Relaxed structures: I-42d CuGaS2(101) on Fd-3m Si(110)

2 cells of CuGaS2(101) on 3 of Si(110), with [010] along [001]; the film is strained by +2.4% and −1.8% in the plane and −0.5% along its normal. The learned potential PET-MAD placed the film on the substrate, for up to three pairs of terminations. DFT then relaxed up to 6 Å on each side of the interface, with the rest of the substrate held and the rest of the film rigid, and the same atoms of each slab alone.

The interface (20 Cu, 20 Ga, 6 H, 40 S and 72 Si atoms), relaxed in r2SCAN+rVV10:
158
Lattice="0 5.431 0 -11.5209 0 0 0 0 60.48" pbc="T T F"
H -11.513 2.223 6.999
H -7.673 2.223 6.999
H -3.832 2.223 6.999
H -9.589 4.58 6.999
H -5.749 4.58 6.999
H -1.909 4.58 6.999
Si -9.593 0.02 8.215
Si -5.753 0.02 8.215
Si -1.913 0.02 8.215
Si -11.513 1.355 8.216
Si -7.672 1.355 8.216
Si -3.832 1.355 8.216
Si -11.515 2.723 10.115
Si -7.675 2.723 10.115
Si -3.834 2.723 10.115
Si -9.594 4.077 10.114
Si -5.754 4.077 10.114
Si -1.914 4.077 10.114
Si -9.599 0.004 12.029
Si -5.758 0.004 12.029
Si -1.918 0.004 12.029
Si -11.517 1.359 12.028
Si -7.677 1.359 12.028
Si -3.836 1.359 12.028
Si -7.681 2.716 13.942
Si -3.84 2.716 13.942
Si 0 2.716 13.942
Si -9.601 4.073 13.942
Si -5.76 4.073 13.942
Si -1.92 4.073 13.942
Si -9.601 0 15.863
Si -5.76 0 15.863
Si -1.92 0 15.863
Si -7.681 1.358 15.863
Si -3.84 1.358 15.863
Si 0 1.358 15.863
Si -7.681 2.716 17.783
Si -3.84 2.716 17.783
Si 0 2.716 17.783
Si -9.601 4.073 17.783
Si -5.76 4.073 17.783
Si -1.92 4.073 17.783
Si -9.601 0 19.703
Si -5.76 0 19.703
Si -1.92 0 19.703
Si -7.681 1.358 19.703
Si -3.84 1.358 19.703
Si 0 1.358 19.703
Si -7.681 2.716 21.623
Si -3.84 2.716 21.623
Si 0 2.716 21.623
Si -9.601 4.073 21.623
Si -5.76 4.073 21.623
Si -1.92 4.073 21.623
Si -9.601 0 23.543
Si -5.76 0 23.543
Si -1.92 0 23.543
Si -7.681 1.358 23.543
Si -3.84 1.358 23.543
Si 0 1.358 23.543
Si -3.854 2.733 25.412
Si -7.665 2.707 25.496
Si 0.001 2.706 25.492
Si -9.594 4.068 25.462
Si -5.771 4.087 25.475
Si -1.914 4.063 25.459
Si -3.85 1.369 27.284
Si -9.575 0.086 27.352
Si -0.057 1.34 27.432
Si -5.724 5.387 27.448
Si -1.971 5.411 27.373
Si -7.634 1.377 27.455
Si -9.523 3.795 28.859
Si -0.134 2.921 29.212
Si -3.712 2.525 29.268
Si -5.639 3.896 29.315
Si -2.126 4.273 29.418
Si -7.574 2.562 29.53
Cu -3.234 0.671 30.674
Cu -9.138 3.217 31.123
S -5.446 5.191 31.131
S -11.327 2.5 31.39
Cu -7.321 1.299 31.466
Cu -1.703 4.192 31.689
S -8.863 5.134 32.342
S -3.148 2.38 32.404
Ga -10.707 0.936 32.942
Ga -4.931 3.758 32.879
S -6.67 2.368 33.474
S -0.951 5.106 33.611
Ga -8.39 3.727 34.125
Ga -2.688 1.067 34.186
S -10.138 2.349 34.694
S -4.41 5.077 34.707
Cu -6.139 1.046 35.267
Cu -0.346 3.706 35.311
S -2.098 2.389 35.94
S -7.86 5.08 35.891
Cu -9.599 1.028 36.483
Cu -3.838 3.744 36.483
S -5.576 2.369 37.067
S -11.336 5.085 37.067
Ga -1.551 1.019 37.662
Ga -7.312 3.734 37.662
S -9.053 2.374 38.249
S -3.292 5.09 38.249
Ga -5.033 1.02 38.837
Ga -10.794 3.735 38.837
S -1.006 2.37 39.43
S -6.767 5.085 39.43
Cu -8.505 1.028 40.014
Cu -2.744 3.744 40.014
S -4.47 2.362 40.603
S -10.23 5.077 40.603
Cu -0.434 1.028 41.192
Cu -6.195 3.744 41.192
S -7.933 2.369 41.775
S -2.172 5.085 41.775
Ga -3.908 1.019 42.37
Ga -9.668 3.734 42.37
S -11.409 2.374 42.958
S -5.649 5.09 42.958
Ga -7.39 1.02 43.545
Ga -1.629 3.735 43.545
S -3.363 2.37 44.138
S -9.124 5.085 44.138
Cu -10.861 1.028 44.723
Cu -5.101 3.744 44.723
S -6.826 2.362 45.311
S -1.066 5.077 45.311
Cu -2.791 1.028 45.9
Cu -8.551 3.744 45.9
S -10.289 2.369 46.484
S -4.529 5.085 46.484
Ga -6.264 1.019 47.078
Ga -0.504 3.734 47.078
S -2.245 2.374 47.666
S -8.005 5.09 47.666
Ga -9.746 1.02 48.254
Ga -3.986 3.735 48.254
S -5.727 2.379 48.839
S -11.487 5.095 48.839
Cu -1.718 1.007 49.473
Cu -7.478 3.723 49.473
S -9.226 2.358 50.019
S -3.466 5.074 50.019
Cu -5.128 1.116 50.648
Cu -10.889 3.831 50.648
S -1.157 2.468 51.145
S -6.918 5.184 51.145
Ga -8.745 1.026 51.851
Ga -2.984 3.741 51.851
Ga -0.814 0.652 52.397
Ga -6.575 3.368 52.397
S -4.623 2.335 52.516
S -10.383 5.051 52.516
S -8.168 2.4 53.52
S -2.407 5.116 53.52

The strained slab of I-42d CuGaS2(101) alone (20 Cu, 20 Ga and 40 S atoms), relaxed in r2SCAN+rVV10:
80
Lattice="0 5.431 0 -11.5209 0 0 0 0 35.84" pbc="T T F"
S -11.312 2.094 6.62
S -5.551 4.81 6.62
Cu -4.276 0.984 7.124
Cu -10.037 3.699 7.124
Cu -6.828 0.754 7.827
Cu -1.067 3.469 7.827
S -3.13 2.487 8.108
S -8.891 5.202 8.108
Ga -10.71 1.142 8.563
Ga -4.95 3.857 8.563
S -6.654 2.443 9.242
S -0.894 5.158 9.242
Ga -2.676 1.037 9.85
Ga -8.437 3.752 9.85
S -10.162 2.388 10.433
S -4.402 5.104 10.433
Cu -6.139 1.056 10.986
Cu -0.378 3.772 10.986
S -2.1 2.388 11.604
S -7.861 5.103 11.604
Cu -9.599 1.045 12.185
Cu -3.838 3.761 12.185
S -5.576 2.386 12.768
S -11.336 5.102 12.768
Ga -1.551 1.036 13.363
Ga -7.312 3.751 13.363
S -9.053 2.391 13.951
S -3.292 5.107 13.951
Ga -5.033 1.037 14.538
Ga -10.794 3.752 14.538
S -1.007 2.387 15.131
S -6.767 5.102 15.131
Cu -8.505 1.045 15.716
Cu -2.744 3.761 15.716
S -4.47 2.379 16.304
S -10.23 5.094 16.304
Cu -0.434 1.045 16.893
Cu -6.195 3.761 16.893
S -7.933 2.386 17.477
S -2.172 5.102 17.477
Ga -3.908 1.036 18.071
Ga -9.668 3.751 18.071
S -11.409 2.391 18.659
S -5.649 5.107 18.659
Ga -7.39 1.037 19.247
Ga -1.629 3.752 19.247
S -3.363 2.387 19.84
S -9.124 5.102 19.84
Cu -10.861 1.045 20.424
Cu -5.101 3.761 20.424
S -6.826 2.379 21.012
S -1.066 5.094 21.012
Cu -2.791 1.045 21.602
Cu -8.552 3.761 21.602
S -10.289 2.386 22.185
S -4.529 5.102 22.185
Ga -6.264 1.036 22.78
Ga -0.504 3.751 22.78
S -2.245 2.391 23.367
S -8.006 5.107 23.367
Ga -9.747 1.037 23.955
Ga -3.986 3.752 23.955
S -5.727 2.396 24.541
S -11.487 5.112 24.541
Cu -1.718 1.024 25.175
Cu -7.479 3.74 25.175
S -9.226 2.375 25.721
S -3.466 5.091 25.721
Cu -5.128 1.133 26.35
Cu -10.889 3.849 26.35
S -1.157 2.485 26.847
S -6.918 5.201 26.847
Ga -8.745 1.043 27.553
Ga -2.984 3.758 27.553
Ga -0.814 0.669 28.098
Ga -6.575 3.385 28.098
S -4.623 2.352 28.218
S -10.383 5.068 28.218
S -8.168 2.417 29.221
S -2.407 5.133 29.221

The interface (20 Cu, 20 Ga, 6 H, 40 S and 72 Si atoms), relaxed in r2SCAN+rVV10:
158
Lattice="0 5.431 0 -11.5209 0 0 0 0 60.48" pbc="T T F"
H -11.513 2.223 7.048
H -7.673 2.223 7.048
H -3.832 2.223 7.048
H -9.589 4.58 7.048
H -5.749 4.58 7.048
H -1.909 4.58 7.048
Si -9.593 0.02 8.263
Si -5.753 0.02 8.263
Si -1.913 0.02 8.263
Si -11.513 1.355 8.264
Si -7.672 1.355 8.264
Si -3.832 1.355 8.264
Si -11.515 2.723 10.164
Si -7.675 2.723 10.164
Si -3.834 2.723 10.164
Si -9.594 4.077 10.162
Si -5.754 4.077 10.162
Si -1.914 4.077 10.162
Si -9.599 0.004 12.078
Si -5.758 0.004 12.078
Si -1.918 0.004 12.078
Si -11.517 1.359 12.076
Si -7.677 1.359 12.076
Si -3.836 1.359 12.076
Si -7.681 2.716 13.991
Si -3.84 2.716 13.991
Si 0 2.716 13.991
Si -9.601 4.073 13.991
Si -5.76 4.073 13.991
Si -1.92 4.073 13.991
Si -9.601 0 15.911
Si -5.76 0 15.911
Si -1.92 0 15.911
Si -7.681 1.358 15.911
Si -3.84 1.358 15.911
Si 0 1.358 15.911
Si -7.681 2.716 17.831
Si -3.84 2.716 17.831
Si 0 2.716 17.831
Si -9.601 4.073 17.831
Si -5.76 4.073 17.831
Si -1.92 4.073 17.831
Si -9.601 0 19.751
Si -5.76 0 19.751
Si -1.92 0 19.751
Si -7.681 1.358 19.751
Si -3.84 1.358 19.751
Si 0 1.358 19.751
Si -7.681 2.716 21.671
Si -3.84 2.716 21.671
Si 0 2.716 21.671
Si -9.601 4.073 21.671
Si -5.76 4.073 21.671
Si -1.92 4.073 21.671
Si -9.601 0 23.592
Si -5.76 0 23.592
Si -1.92 0 23.592
Si -7.681 1.358 23.592
Si -3.84 1.358 23.592
Si 0 1.358 23.592
Si -7.693 2.714 25.511
Si -3.834 2.713 25.523
Si -0.002 2.701 25.519
Si -9.613 4.065 25.511
Si -5.764 4.073 25.534
Si -1.913 4.062 25.494
Si -5.779 0.067 27.423
Si -7.737 1.34 27.429
Si -3.799 1.338 27.437
Si -0.018 1.351 27.449
Si -1.899 5.388 27.425
Si -9.636 5.391 27.452
Si -3.79 2.851 29.216
Si -7.661 2.735 29.277
Si -9.633 3.965 29.337
Si -5.774 4.105 29.274
Si -0.057 2.639 29.413
Si -1.871 4.115 29.371
S -9.483 5.259 31.126
S -4.323 1.979 31.153
Ga -11.411 1.235 31.394
Ga -5.675 3.928 31.658
S -1.496 5.125 32.121
S -7.395 2.454 32.208
Ga -3.228 0.919 32.854
Ga -9.122 3.731 32.856
S -10.859 2.357 33.359
S -5.037 5.087 33.502
Cu -6.819 1.055 33.925
Cu -1.034 3.796 33.913
S -2.75 2.378 34.549
S -8.55 5.116 34.577
Cu -10.296 1.045 35.147
Cu -4.504 3.672 35.207
S -6.275 2.365 35.736
S -0.498 5.089 35.729
Ga -2.228 1.027 36.331
Ga -7.998 3.749 36.332
S -9.739 2.382 36.92
S -3.979 5.098 36.92
Ga -5.72 1.028 37.508
Ga -11.48 3.744 37.508
S -1.693 2.378 38.101
S -7.454 5.093 38.101
Cu -9.191 1.036 38.685
Cu -3.431 3.752 38.685
S -5.156 2.37 39.274
S -10.917 5.086 39.274
Cu -1.121 1.036 39.863
Cu -6.881 3.752 39.863
S -8.619 2.377 40.446
S -2.859 5.093 40.446
Ga -4.594 1.027 41.041
Ga -10.355 3.742 41.041
S -0.575 2.382 41.629
S -6.336 5.098 41.629
Ga -8.077 1.028 42.216
Ga -2.316 3.744 42.216
S -4.05 2.378 42.809
S -9.81 5.093 42.809
Cu -0.027 1.036 43.394
Cu -5.788 3.752 43.394
S -7.513 2.37 43.982
S -1.752 5.086 43.982
Cu -3.478 1.036 44.571
Cu -9.238 3.752 44.571
S -10.976 2.377 45.155
S -5.215 5.093 45.155
Ga -6.951 1.027 45.749
Ga -1.191 3.742 45.749
S -2.932 2.382 46.337
S -8.692 5.098 46.337
Ga -10.433 1.028 46.925
Ga -4.673 3.744 46.925
S -6.407 2.378 47.518
S -0.646 5.093 47.518
Cu -2.384 1.036 48.102
Cu -8.144 3.752 48.102
S -9.87 2.37 48.69
S -4.109 5.086 48.69
Cu -5.828 1.04 49.294
Cu -0.068 3.756 49.294
S -1.808 2.376 49.855
S -7.568 5.091 49.855
Ga -9.3 1.014 50.443
Ga -3.539 3.73 50.443
S -5.322 2.422 51.043
S -11.082 5.138 51.043
Ga -1.268 1.117 51.725
Ga -7.029 3.833 51.725
S -8.87 2.482 52.167
S -3.11 5.197 52.167
Cu -5.178 0.723 52.465
Cu -10.938 3.438 52.465
Cu -7.716 0.96 53.112
Cu -1.956 3.676 53.112
S -0.695 2.073 53.672
S -6.456 4.789 53.672

The strained slab of I-42d CuGaS2(101) alone (20 Cu, 20 Ga and 40 S atoms), relaxed in r2SCAN+rVV10:
80
Lattice="0 5.431 0 -11.5209 0 0 0 0 35.84" pbc="T T F"
S -3.851 2.308 6.608
S -9.612 5.024 6.609
S -7.391 2.249 7.641
S -1.631 4.964 7.641
Ga -11.203 0.576 7.724
Ga -5.441 3.291 7.724
Ga -3.268 0.949 8.282
Ga -9.029 3.664 8.282
S -10.855 2.38 8.983
S -5.095 5.096 8.983
Cu -6.889 1.004 9.492
Cu -1.129 3.719 9.493
S -2.797 2.27 10.117
S -8.558 4.985 10.117
Cu -10.295 0.946 10.669
Cu -4.535 3.662 10.669
S -6.281 2.294 11.294
S -0.52 5.009 11.295
Ga -2.259 0.938 11.887
Ga -8.019 3.654 11.887
S -9.76 2.288 12.473
S -3.999 5.003 12.473
Ga -5.74 0.934 13.06
Ga -11.501 3.649 13.06
S -1.714 2.284 13.653
S -7.474 4.999 13.653
Cu -9.212 0.942 14.238
Cu -3.451 3.657 14.238
S -5.177 2.276 14.826
S -10.937 4.991 14.826
Cu -1.141 0.942 15.415
Cu -6.902 3.658 15.415
S -8.64 2.283 15.999
S -2.879 4.998 15.999
Ga -4.615 0.932 16.593
Ga -10.375 3.648 16.593
S -0.596 2.288 17.181
S -6.356 5.003 17.181
Ga -8.097 0.934 17.769
Ga -2.337 3.649 17.769
S -4.07 2.284 18.362
S -9.831 4.999 18.362
Cu -0.048 0.942 18.946
Cu -5.808 3.657 18.946
S -7.533 2.276 19.535
S -1.773 4.991 19.535
Cu -3.498 0.942 20.124
Cu -9.259 3.658 20.124
S -10.996 2.283 20.707
S -5.236 4.998 20.707
Ga -6.971 0.932 21.302
Ga -1.211 3.648 21.302
S -2.952 2.288 21.89
S -8.713 5.003 21.89
Ga -10.454 0.934 22.477
Ga -4.693 3.649 22.477
S -6.427 2.284 23.07
S -0.666 4.999 23.07
Cu -2.404 0.942 23.655
Cu -8.165 3.657 23.655
S -9.89 2.276 24.243
S -4.13 4.991 24.243
Cu -5.848 0.946 24.846
Cu -0.088 3.662 24.846
S -1.828 2.281 25.407
S -7.589 4.997 25.407
Ga -9.32 0.92 25.996
Ga -3.56 3.636 25.996
S -5.342 2.328 26.596
S -11.102 5.044 26.596
Ga -1.289 1.023 27.277
Ga -7.049 3.738 27.277
S -8.89 2.387 27.719
S -3.13 5.103 27.719
Cu -5.198 0.628 28.018
Cu -10.959 3.344 28.018
Cu -7.736 0.866 28.665
Cu -1.976 3.581 28.665
S -0.716 1.979 29.224
S -6.476 4.694 29.224
